Relaxed structures: Zn0.75Mg0.25Te/ZnTe on ZnSe0.0625Te0.9375(001)

Each layer is strained to the substrate's lattice, and an alloy is one quasirandom cell.

Bulk Zn0.75Mg0.25Te, strained in its (001) plane (4 Mg, 16 Te and 12 Zn atoms), relaxed in r2SCAN+rVV10:
32
Lattice="8.5687 0 0 0 8.5687 0 0 0 12.6353" pbc="T T T"
Zn 0.021 4.311 0.82
Mg 4.283 4.289 0.813
Zn 0.011 8.549 0.812
Zn 4.258 8.539 0.805
Te 6.432 0.003 2.34
Te 2.07 4.293 2.437
Te 6.514 4.3 2.421
Te 2.123 8.555 2.37
Zn 2.083 2.127 3.925
Zn 6.481 2.134 3.912
Zn 2.091 6.44 3.932
Zn 6.476 6.46 3.927
Te 4.285 2.141 5.366
Te 4.28 6.43 5.37
Te 8.566 2.136 5.548
Te 0.009 6.44 5.532
Mg 4.282 -0.001 7.078
Zn 0.024 4.303 7.094
Mg 4.283 4.287 7.077
Zn 0.028 8.559 7.092
Te 2.074 0.008 8.741
Te 6.5 4.344 8.69
Te 6.508 8.494 8.667
Te 2.081 4.281 8.754
Zn 2.077 2.135 10.301
Mg 6.455 2.117 10.293
Zn 2.094 6.436 10.282
Zn 6.47 6.432 10.29
Te 4.281 6.483 11.776
Te 4.201 2.066 11.851
Te 0 6.428 11.884
Te 0.051 2.148 11.966

Bulk ZnTe, strained in its (001) plane (ZnTe), relaxed in r2SCAN+rVV10:
{"group": "I-4m2", "cell": {"a": 4.284, "c": 6.12}, "sites": [["Te", "2d", 0, 0.5, 0.75], ["Zn", "2a", 0, 0, 0]]}

A superlattice of the two layers (5 Mg, 48 Te and 43 Zn atoms), relaxed in r2SCAN:
96
Lattice="8.5687 0 0 0 8.5687 0 0 0 37.3133" pbc="T T T"
Zn 0.008 4.291 0.818
Mg 4.295 4.278 0.845
Zn 0.003 8.568 0.813
Zn 4.279 8.561 0.845
Te 2.12 0.008 2.372
Te 6.448 0.011 2.376
Te 2.064 4.279 2.434
Te 6.521 4.291 2.447
Zn 2.086 2.132 3.949
Zn 2.09 6.441 3.925
Zn 6.483 6.457 3.944
Zn 6.485 2.135 3.952
Te 4.282 2.143 5.398
Te 4.275 6.432 5.375
Te 0.019 6.438 5.545
Te 0.006 2.135 5.577
Zn 0.026 4.305 7.113
Mg 4.27 4.298 7.09
Zn 0.027 8.553 7.113
Mg 4.264 8.56 7.092
Te 6.493 4.348 8.698
Te 6.498 8.502 8.681
Te 2.07 0.005 8.763
Te 2.081 4.28 8.774
Zn 2.078 2.134 10.324
Mg 6.461 2.128 10.309
Zn 2.092 6.435 10.303
Zn 6.477 6.435 10.302
Te 4.286 6.485 11.781
Te 4.208 2.074 11.863
Te 0.002 6.424 11.915
Te 0.052 2.147 11.996
Zn 4.261 8.539 13.444
Zn 0.024 4.309 13.499
Mg 4.28 4.301 13.451
Zn 0.018 8.546 13.488
Te 2.151 8.546 15.035
Te 6.413 8.567 14.994
Te 2.097 4.3 15.106
Te 6.487 4.297 15.076
Zn 2.136 2.124 16.584
Zn 6.431 2.128 16.567
Zn 2.136 6.441 16.622
Zn 6.431 6.457 16.585
Te 4.288 2.137 18.112
Te 8.563 2.124 18.12
Te 4.293 6.433 18.132
Te 8.557 6.444 18.141
Zn 8.563 4.278 19.645
Zn 4.287 0.005 19.666
Zn 8.564 0.004 19.675
Zn 4.287 4.279 19.655
Te 2.146 0.003 21.198
Te 6.421 0.003 21.205
Te 2.141 4.283 21.183
Te 6.425 4.281 21.191
Zn 2.143 2.145 22.734
Zn 6.425 2.144 22.74
Zn 2.143 6.424 22.73
Zn 6.424 6.424 22.735
Te 0.001 2.143 24.273
Te 4.282 2.143 24.275
Te 0 6.425 24.269
Te 4.282 6.425 24.272
Zn 4.282 4.285 25.811
Zn 8.567 4.285 25.811
Zn 4.282 8.568 25.811
Zn 8.567 8.568 25.81
Te 2.141 -0.001 27.346
Te 6.425 0 27.345
Te 2.141 4.285 27.344
Te 6.424 4.285 27.343
Zn 2.144 2.144 28.879
Zn 6.425 2.144 28.878
Zn 2.144 6.425 28.879
Zn 6.425 6.425 28.879
Te 4.285 2.144 30.419
Te 0 2.15 30.411
Te 0 6.418 30.411
Te 4.285 6.423 30.419
Zn 0 -0.001 31.929
Zn 4.283 -0.001 31.952
Zn 4.283 4.284 31.964
Zn 8.567 4.284 31.962
Te 2.128 0.001 33.473
Te 6.44 0 33.472
Te 2.141 4.283 33.504
Te 6.425 4.283 33.504
Zn 2.128 2.129 35.031
Zn 6.44 2.127 35.03
Zn 2.13 6.44 35.024
Zn 6.439 6.44 35.024
Te 4.286 2.067 36.538
Te 4.285 6.493 36.538
Te -0.001 2.145 36.587
Te 0 6.428 36.582
